Relaxed structures from a DFT study of interstitial F at the 1/2⟨110⟩ 60° dislocation in Ir (Fm-3m)

They can include metastable forms and reference structures, such as a clean host or a free molecule. Learned potentials proposed many of the starting structures, and made any amorphous part.

The defect in the dipole's cell (FIr630), relaxed in PBEsol with the first 420 atoms held:
631
Lattice="41.2196 0 -0.6772 1.2199 26.5685 0.7014 0 0 8.1259" pbc="T T T"
Ir 24.336 1.26 -0.314
Ir 26.027 3.374 -0.24
Ir 32.51 5.323 -0.163
Ir 27.737 5.492 -0.171
Ir 22.82 5.698 -0.175
Ir 37.247 5.254 -0.142
Ir 34.148 7.5 -0.118
Ir 38.822 7.468 -0.115
Ir 29.502 7.641 -0.119
Ir 24.94 7.872 -0.109
Ir 20.484 8.04 -0.073
Ir 35.735 9.694 -0.085
Ir 40.367 9.702 -0.11
Ir 31.114 9.81 -0.072
Ir 26.536 10.019 -0.053
Ir 16.011 7.983 0.024
Ir 21.998 10.23 -0.01
Ir 28.119 12.183 -0.007
Ir 23.564 12.403 0.025
Ir 17.475 10.246 0.074
Ir 19.005 12.484 0.07
Ir 25.146 14.57 0.064
Ir 15.953 14.682 0.139
Ir 20.551 14.695 0.09
Ir 22.118 16.889 0.12
Ir 12.946 10.178 0.213
Ir 14.444 12.432 0.158
Ir 11.351 14.57 0.23
Ir 23.715 19.074 0.159
Ir 25.382 21.24 0.206
Ir 11.497 7.925 0.259
Ir 9.859 12.287 0.304
Ir 23.893 25.694 0.313
Ir 8.376 9.992 0.387
Ir 5.27 12.09 0.448
Ir 6.76 14.384 0.36
Ir 2.274 7.549 0.544
Ir 6.922 7.704 0.468
Ir 3.773 9.811 0.503
Ir 3.997 3.19 0.607
Ir 0.762 5.301 0.563
Ir 5.506 5.436 0.586
Ir 7.292 1.122 0.678
Ir 8.803 3.365 0.669
Ir 10.305 5.602 0.677
Ir 12.145 1.304 0.775
Ir 17.028 1.386 0.948
Ir 13.699 3.519 0.879
Ir 21.9 1.357 1.022
Ir 18.641 3.585 1.041
Ir 28.447 3.265 1.122
Ir 23.597 3.489 1.104
Ir 15.245 5.711 1.092
Ir 39.614 5.263 1.228
Ir 30.131 5.398 1.186
Ir 25.317 5.599 1.183
Ir 20.22 5.746 1.175
Ir 36.484 7.469 1.239
Ir 41.159 7.496 1.235
Ir 31.819 7.558 1.235
Ir 27.206 7.746 1.238
Ir 18.258 8.008 1.315
Ir 22.705 7.995 1.259
Ir 33.421 9.737 1.276
Ir 38.051 9.682 1.26
Ir 28.818 9.905 1.289
Ir 24.265 10.141 1.319
Ir 30.401 12.073 1.334
Ir 19.733 10.259 1.379
Ir 25.842 12.299 1.363
Ir 21.284 12.469 1.398
Ir 27.432 14.466 1.405
Ir 22.851 14.649 1.43
Ir 6.988 25.452 1.382
Ir 13.752 7.978 1.495
Ir 15.216 10.219 1.49
Ir 16.726 12.467 1.462
Ir 13.652 14.636 1.533
Ir 18.251 14.704 1.465
Ir 24.428 16.827 1.468
Ir 15.171 16.891 1.512
Ir 19.802 16.921 1.481
Ir 12.038 19.034 1.535
Ir 16.707 19.131 1.51
Ir 21.382 19.122 1.511
Ir 8.789 21.141 1.481
Ir 13.537 21.285 1.504
Ir 18.272 21.353 1.531
Ir 10.291 23.387 1.456
Ir 15.081 23.522 1.514
Ir 11.82 25.629 1.454
Ir 12.154 12.372 1.579
Ir 9.054 14.484 1.645
Ir 10.546 16.768 1.584
Ir 7.398 18.868 1.626
Ir 23.007 21.306 1.554
Ir 24.653 23.467 1.613
Ir 19.867 23.557 1.579
Ir 16.652 25.742 1.564
Ir 21.483 25.749 1.647
Ir 9.222 7.81 1.74
Ir 10.664 10.097 1.656
Ir 7.565 12.187 1.735
Ir 5.95 16.577 1.71
Ir 26.309 25.604 1.682
Ir 6.079 9.893 1.807
Ir 4.466 14.286 1.794
Ir 1.602 3.119 1.934
Ir 3.131 5.362 1.928
Ir 4.603 7.618 1.871
Ir 1.461 9.747 1.895
Ir 2.972 12.011 1.86
Ir 4.875 1.031 1.997
Ir 6.399 3.274 1.99
Ir 7.892 5.521 1.958
Ir 9.719 1.218 2.072
Ir 11.224 3.461 2.081
Ir 14.583 1.353 2.225
Ir 19.468 1.397 2.347
Ir 16.165 3.555 2.34
Ir 12.782 5.647 2.277
Ir 24.336 1.26 2.395
Ir 21.138 3.581 2.435
Ir 26.027 3.374 2.469
Ir 32.51 5.323 2.546
Ir 27.737 5.492 2.538
Ir 17.706 5.741 2.507
Ir 22.82 5.698 2.534
Ir 37.247 5.254 2.567
Ir 34.148 7.5 2.59
Ir 38.822 7.468 2.594
Ir 29.502 7.641 2.589
Ir 24.94 7.872 2.6
Ir 20.484 8.04 2.636
Ir 35.735 9.694 2.624
Ir 40.367 9.702 2.598
Ir 31.114 9.81 2.636
Ir 16.011 7.983 2.732
Ir 26.536 10.019 2.656
Ir 21.998 10.23 2.698
Ir 28.119 12.183 2.702
Ir 23.564 12.403 2.733
Ir 17.475 10.246 2.783
Ir 19.005 12.484 2.778
Ir 25.146 14.57 2.772
Ir 15.953 14.682 2.848
Ir 20.551 14.695 2.799
Ir 17.486 16.921 2.847
Ir 22.118 16.889 2.828
Ir 6.395 21.055 2.807
Ir 11.166 21.22 2.848
Ir 7.888 23.301 2.78
Ir 12.688 23.464 2.837
Ir 9.407 25.544 2.772
Ir 12.946 10.178 2.922
Ir 14.444 12.432 2.867
Ir 11.351 14.57 2.938
Ir 12.857 16.839 2.896
Ir 9.711 18.96 2.923
Ir 14.371 19.093 2.871
Ir 19.045 19.142 2.863
Ir 23.715 19.074 2.867
Ir 25.382 21.24 2.915
Ir 15.905 21.333 2.87
Ir 20.639 21.343 2.898
Ir 17.475 23.554 2.904
Ir 14.233 25.7 2.857
Ir 11.497 7.925 2.968
Ir 9.859 12.287 3.013
Ir 8.244 16.68 2.993
Ir 22.258 23.529 2.953
Ir 23.893 25.694 3.022
Ir 19.07 25.762 2.969
Ir 8.376 9.992 3.096
Ir 6.76 14.384 3.069
Ir 6.922 7.704 3.177
Ir 3.773 9.811 3.212
Ir 5.27 12.09 3.156
Ir 3.997 3.19 3.316
Ir 0.762 5.301 3.272
Ir 5.506 5.436 3.295
Ir 2.274 7.549 3.253
Ir 7.292 1.122 3.386
Ir 8.803 3.365 3.377
Ir 10.305 5.602 3.386
Ir 12.145 1.304 3.484
Ir 13.699 3.519 3.587
Ir 17.028 1.386 3.657
Ir 21.9 1.357 3.731
Ir 18.641 3.585 3.749
Ir 28.447 3.265 3.831
Ir 23.597 3.489 3.813
Ir 15.245 5.711 3.801
Ir 39.614 5.263 3.937
Ir 30.131 5.398 3.894
Ir 25.317 5.599 3.892
Ir 20.22 5.746 3.883
Ir 36.484 7.469 3.947
Ir 41.159 7.496 3.944
Ir 31.819 7.558 3.943
Ir 27.206 7.746 3.947
Ir 18.258 8.008 4.023
Ir 22.705 7.995 3.968
Ir 33.421 9.737 3.985
Ir 38.051 9.682 3.968
Ir 28.818 9.905 3.998
Ir 24.265 10.141 4.028
Ir 30.401 12.073 4.043
Ir 19.733 10.259 4.088
Ir 25.842 12.299 4.071
Ir 21.284 12.469 4.106
Ir 27.432 14.466 4.114
Ir 22.851 14.649 4.139
Ir 6.988 25.452 4.091
Ir 13.752 7.978 4.203
Ir 15.216 10.219 4.199
Ir 16.726 12.467 4.17
Ir 13.652 14.636 4.241
Ir 18.251 14.704 4.174
Ir 24.428 16.827 4.177
Ir 15.171 16.891 4.221
Ir 19.802 16.921 4.19
Ir 12.038 19.034 4.244
Ir 16.707 19.132 4.218
Ir 21.382 19.122 4.219
Ir 8.789 21.141 4.19
Ir 13.537 21.285 4.213
Ir 18.272 21.353 4.239
Ir 10.291 23.387 4.164
Ir 15.081 23.522 4.222
Ir 11.82 25.629 4.163
Ir 12.154 12.372 4.288
Ir 10.546 16.768 4.292
Ir 7.398 18.868 4.335
Ir 23.007 21.306 4.263
Ir 24.653 23.467 4.322
Ir 19.867 23.557 4.287
Ir 16.652 25.742 4.273
Ir 9.222 7.81 4.449
Ir 10.664 10.097 4.365
Ir 7.565 12.187 4.444
Ir 9.054 14.484 4.353
Ir 5.95 16.577 4.419
Ir 26.309 25.604 4.39
Ir 21.483 25.749 4.355
Ir 6.079 9.893 4.516
Ir 4.466 14.286 4.503
Ir 1.602 3.119 4.642
Ir 3.131 5.362 4.637
Ir 4.603 7.618 4.579
Ir 1.461 9.747 4.604
Ir 2.972 12.011 4.569
Ir 4.875 1.031 4.705
Ir 6.399 3.274 4.699
Ir 7.892 5.521 4.667
Ir 9.719 1.218 4.78
Ir 11.224 3.461 4.79
Ir 14.583 1.353 4.933
Ir 16.165 3.555 5.048
Ir 12.782 5.647 4.985
Ir 24.336 1.26 5.103
Ir 19.468 1.397 5.056
Ir 21.138 3.581 5.144
Ir 26.027 3.374 5.178
Ir 27.737 5.492 5.246
Ir 17.706 5.741 5.216
Ir 22.82 5.698 5.243
Ir 32.51 5.323 5.254
Ir 37.247 5.254 5.275
Ir 34.148 7.5 5.299
Ir 38.822 7.468 5.302
Ir 29.502 7.641 5.298
Ir 24.94 7.872 5.308
Ir 20.484 8.04 5.344
Ir 35.735 9.694 5.333
Ir 40.367 9.702 5.307
Ir 31.114 9.81 5.345
Ir 16.011 7.983 5.441
Ir 26.536 10.019 5.365
Ir 21.998 10.23 5.407
Ir 28.119 12.183 5.411
Ir 23.564 12.403 5.442
Ir 17.475 10.246 5.492
Ir 19.005 12.484 5.487
Ir 25.146 14.57 5.481
Ir 20.551 14.695 5.508
Ir 22.118 16.889 5.537
Ir 6.395 21.055 5.516
Ir 7.888 23.301 5.489
Ir 12.688 23.464 5.546
Ir 9.407 25.544 5.481
Ir 12.946 10.178 5.63
Ir 14.444 12.432 5.576
Ir 11.351 14.57 5.647
Ir 15.953 14.682 5.556
Ir 12.857 16.839 5.605
Ir 17.486 16.921 5.556
Ir 9.711 18.96 5.631
Ir 14.371 19.093 5.58
Ir 19.045 19.142 5.572
Ir 23.715 19.074 5.576
Ir 11.166 21.22 5.557
Ir 25.382 21.24 5.623
Ir 15.905 21.333 5.579
Ir 20.639 21.343 5.607
Ir 17.475 23.554 5.613
Ir 14.233 25.7 5.565
Ir 11.497 7.925 5.676
Ir 9.859 12.287 5.722
Ir 8.244 16.68 5.702
Ir 22.258 23.529 5.662
Ir 23.893 25.694 5.73
Ir 19.07 25.762 5.678
Ir 8.376 9.992 5.804
Ir 6.76 14.384 5.778
Ir 6.922 7.704 5.885
Ir 3.773 9.811 5.921
Ir 5.27 12.09 5.865
Ir 3.997 3.19 6.024
Ir 0.762 5.301 5.981
Ir 5.506 5.436 6.003
Ir 2.274 7.549 5.961
Ir 7.292 1.122 6.095
Ir 8.803 3.365 6.086
Ir 10.305 5.602 6.094
Ir 12.145 1.304 6.192
Ir 13.699 3.519 6.296
Ir 17.028 1.386 6.366
Ir 21.9 1.357 6.439
Ir 28.447 3.265 6.539
Ir 23.597 3.489 6.521
Ir 18.641 3.585 6.458
Ir 15.245 5.711 6.509
Ir 39.614 5.263 6.645
Ir 30.131 5.398 6.603
Ir 25.317 5.599 6.6
Ir 20.22 5.746 6.592
Ir 36.484 7.469 6.656
Ir 41.159 7.496 6.652
Ir 31.819 7.558 6.652
Ir 27.206 7.746 6.655
Ir 18.258 8.008 6.732
Ir 22.705 7.995 6.677
Ir 33.421 9.737 6.694
Ir 38.051 9.682 6.677
Ir 28.818 9.905 6.707
Ir 24.265 10.141 6.737
Ir 19.733 10.259 6.796
Ir 30.401 12.073 6.752
Ir 25.842 12.299 6.78
Ir 21.284 12.469 6.815
Ir 27.432 14.466 6.823
Ir 22.851 14.649 6.848
Ir 6.988 25.452 6.799
Ir 13.752 7.978 6.912
Ir 15.216 10.219 6.908
Ir 16.726 12.467 6.879
Ir 18.251 14.704 6.882
Ir 24.428 16.827 6.886
Ir 15.171 16.891 6.929
Ir 19.802 16.921 6.899
Ir 16.707 19.132 6.927
Ir 21.382 19.122 6.928
Ir 8.789 21.141 6.899
Ir 13.537 21.285 6.922
Ir 18.272 21.353 6.948
Ir 10.291 23.387 6.873
Ir 15.081 23.522 6.931
Ir 11.82 25.629 6.871
Ir 12.154 12.372 6.997
Ir 13.652 14.636 6.95
Ir 10.546 16.768 7.001
Ir 7.398 18.868 7.043
Ir 12.038 19.034 6.952
Ir 23.007 21.306 6.971
Ir 24.653 23.467 7.03
Ir 19.867 23.557 6.996
Ir 16.652 25.742 6.982
Ir 10.664 10.097 7.074
Ir 9.054 14.484 7.062
Ir 5.95 16.577 7.128
Ir 26.309 25.604 7.099
Ir 21.483 25.749 7.064
Ir 9.222 7.81 7.158
Ir 6.079 9.893 7.224
Ir 7.565 12.187 7.153
Ir 4.466 14.286 7.211
Ir 3.131 5.362 7.346
Ir 4.603 7.618 7.288
Ir 1.461 9.747 7.313
Ir 2.972 12.011 7.277
Ir 4.875 1.031 7.414
Ir 1.602 3.119 7.351
Ir 6.399 3.274 7.407
Ir 7.892 5.521 7.376
Ir 9.719 1.218 7.489
Ir 11.224 3.461 7.498
Ir 14.583 1.353 7.642
Ir 12.782 5.647 7.694
Ir 19.468 1.397 7.765
Ir 16.165 3.555 7.757
Ir 21.138 3.581 7.852
Ir 17.706 5.741 7.925
Ir 6.395 21.055 8.225
Ir 7.888 23.301 8.198
Ir 9.407 25.544 8.19
Ir 12.857 16.839 8.313
Ir 17.486 16.921 8.265
Ir 9.711 18.96 8.34
Ir 14.371 19.093 8.289
Ir 19.045 19.142 8.28
Ir 11.166 21.22 8.266
Ir 15.905 21.333 8.287
Ir 20.639 21.343 8.316
Ir 12.688 23.464 8.254
Ir 17.475 23.554 8.321
Ir 14.233 25.7 8.274
Ir 8.244 16.68 8.411
Ir 22.258 23.529 8.371
Ir 19.07 25.762 8.387
Ir 29.177 1.057 -0.291
Ir 38.829 0.827 -0.163
Ir 34.02 0.863 -0.242
Ir 35.646 3.044 -0.179
Ir 30.854 3.175 -0.222
Ir 40.423 3.062 -0.122
Ir 37.292 11.89 -0.069
Ir 38.833 14.103 -0.065
Ir 40.36 16.336 -0.094
Ir 41.841 18.588 -0.114
Ir 32.691 11.987 -0.033
Ir 34.27 14.167 -0.004
Ir 29.712 14.356 0.035
Ir 35.839 16.332 0.022
Ir 31.303 16.529 0.074
Ir 26.731 16.737 0.105
Ir 37.392 18.474 0.062
Ir 32.92 18.695 0.122
Ir 28.347 18.903 0.152
Ir 34.714 20.837 0.208
Ir 30.041 21.056 0.2
Ir 31.829 23.194 0.275
Ir 27.038 23.388 0.267
Ir 28.714 25.515 0.337
Ir 3.671 16.475 0.434
Ir 40.466 20.864 0.358
Ir 36.766 22.924 0.41
Ir 33.559 25.302 0.366
Ir 0.675 11.943 0.549
Ir 2.179 14.201 0.508
Ir 41.884 23.082 0.547
Ir 38.43 25.158 0.469
Ir 2.471 0.96 0.61
Ir 36.427 0.818 1.15
Ir 31.597 0.956 1.078
Ir 26.756 1.16 1.052
Ir 38.035 3.039 1.201
Ir 33.254 3.093 1.151
Ir 34.882 5.267 1.204
Ir 41.114 14.138 1.243
Ir 34.989 11.924 1.305
Ir 39.595 11.898 1.259
Ir 36.553 14.103 1.325
Ir 38.11 16.279 1.327
Ir 39.62 18.56 1.33
Ir 38.117 20.753 1.317
Ir 2.161 25.298 1.295
Ir 31.99 14.256 1.372
Ir 33.568 16.412 1.407
Ir 29.022 16.633 1.447
Ir 4.015 20.987 1.371
Ir 5.499 23.218 1.398
Ir 35.153 18.57 1.463
Ir 30.635 18.797 1.494
Ir 26.038 18.994 1.512
Ir 32.347 20.947 1.541
Ir 27.707 21.152 1.562
Ir 34.252 23.063 1.646
Ir 29.423 23.293 1.628
Ir 31.127 25.411 1.701
Ir 2.85 18.652 1.826
Ir 39.391 23.028 1.81
Ir 35.975 25.178 1.766
Ir 0.056 0.894 1.922
Ir 1.4 16.395 1.869
Ir 40.958 25.245 1.892
Ir 29.178 1.056 2.418
Ir 34.012 0.867 2.462
Ir 38.863 0.857 2.547
Ir 35.647 3.042 2.53
Ir 30.853 3.177 2.487
Ir 1.585 20.934 2.529
Ir 40.439 3.08 2.588
Ir 37.291 11.891 2.641
Ir 38.838 14.089 2.65
Ir 40.358 16.341 2.619
Ir 41.831 18.596 2.617
Ir 32.692 11.987 2.675
Ir 34.271 14.163 2.705
Ir 29.709 14.348 2.743
Ir 35.843 16.338 2.728
Ir 37.398 18.502 2.716
Ir 3.073 23.138 2.689
Ir 4.572 25.368 2.702
Ir 31.294 16.519 2.783
Ir 26.732 16.737 2.814
Ir 32.893 18.668 2.833
Ir 28.349 18.901 2.862
Ir 34.502 20.746 2.91
Ir 30.032 21.057 2.919
F 36.474 21.064 2.946
Ir 40.319 20.87 3.042
Ir 31.831 23.195 2.989
Ir 27.034 23.387 2.976
Ir 28.715 25.513 3.046
Ir 3.672 16.475 3.143
Ir 5.111 18.758 3.068
Ir 37.025 23.164 3.147
Ir 33.548 25.297 3.076
Ir 2.178 14.201 3.216
Ir 38.553 25.215 3.19
Ir 2.467 0.957 3.32
Ir 0.675 11.942 3.257
Ir 41.838 23.067 3.252
Ir 31.593 0.955 3.787
Ir 26.757 1.16 3.761
Ir 36.436 0.823 3.856
Ir 38.038 3.041 3.91
Ir 33.255 3.09 3.861
Ir 34.881 5.267 3.913
Ir 34.988 11.925 4.015
Ir 39.595 11.896 3.969
Ir 36.551 14.106 4.035
Ir 41.113 14.141 3.956
Ir 38.101 16.313 4.032
Ir 2.152 25.291 4.005
Ir 31.991 14.255 4.081
Ir 33.567 16.408 4.114
Ir 35.158 18.555 4.145
Ir 39.586 18.59 4.063
Ir 3.97 20.988 4.067
Ir 5.487 23.212 4.106
Ir 29.023 16.635 4.157
Ir 30.637 18.799 4.21
Ir 26.038 18.993 4.22
Ir 32.347 20.956 4.29
Ir 27.708 21.153 4.275
Ir 34.328 23.078 4.328
Ir 29.422 23.292 4.337
Ir 31.125 25.41 4.41
Ir 2.855 18.645 4.533
Ir 39.429 23.043 4.541
Ir 35.994 25.217 4.478
Ir 0.055 0.897 4.632
Ir 1.401 16.392 4.577
Ir 38.11 20.814 4.573
Ir 40.957 25.254 4.61
Ir 29.177 1.056 5.126
Ir 34.021 0.863 5.171
Ir 35.646 3.045 5.239
Ir 30.854 3.176 5.196
Ir 1.568 20.931 5.248
Ir 38.837 0.832 5.258
Ir 40.425 3.066 5.298
Ir 37.292 11.891 5.349
Ir 40.356 16.345 5.322
Ir 41.832 18.584 5.311
Ir 32.691 11.987 5.384
Ir 38.832 14.102 5.353
Ir 34.268 14.164 5.415
Ir 35.838 16.336 5.437
Ir 3.074 23.134 5.403
Ir 4.57 25.367 5.413
Ir 29.713 14.356 5.452
Ir 31.306 16.531 5.495
Ir 26.732 16.737 5.523
Ir 37.37 18.517 5.456
Ir 32.926 18.698 5.546
Ir 28.347 18.904 5.572
Ir 34.697 20.841 5.619
Ir 30.042 21.058 5.634
Ir 31.837 23.197 5.695
Ir 27.033 23.388 5.686
Ir 5.114 18.754 5.776
Ir 40.381 20.87 5.783
Ir 36.794 22.988 5.767
Ir 33.559 25.304 5.779
Ir 28.712 25.513 5.755
Ir 2.18 14.199 5.923
Ir 3.672 16.473 5.852
Ir 38.461 25.164 5.904
Ir 2.466 0.957 6.03
Ir 0.675 11.94 5.965
Ir 41.841 23.076 5.973
Ir 31.599 0.956 6.494
Ir 26.756 1.16 6.47
Ir 36.428 0.82 6.567
Ir 38.034 3.04 6.62
Ir 33.253 3.1 6.57
Ir 34.883 5.269 6.622
Ir 41.251 0.874 6.662
Ir 34.988 11.924 6.724
Ir 39.595 11.895 6.676
Ir 36.552 14.101 6.742
Ir 41.115 14.136 6.659
Ir 38.103 16.309 6.737
Ir 2.147 25.289 6.715
Ir 31.99 14.254 6.79
Ir 33.578 16.432 6.825
Ir 39.602 18.566 6.763
Ir 4.023 20.984 6.779
Ir 5.496 23.218 6.812
Ir 29.024 16.636 6.865
Ir 35.185 18.608 6.875
Ir 30.64 18.796 6.913
Ir 26.037 18.993 6.929
Ir 37.032 20.723 7.005
Ir 32.37 20.955 6.978
Ir 27.696 21.153 6.981
Ir 29.433 23.296 7.045
Ir 34.319 23.094 7.061
Ir 31.14 25.411 7.118
Ir 2.852 18.652 7.24
Ir 39.296 22.935 7.229
Ir 36.01 25.204 7.194
Ir 1.401 16.391 7.285
Ir 40.901 25.204 7.318
Ir 1.589 20.94 7.94
Ir 3.096 23.134 8.107
Ir 4.579 25.37 8.119
Ir 5.111 18.756 8.484
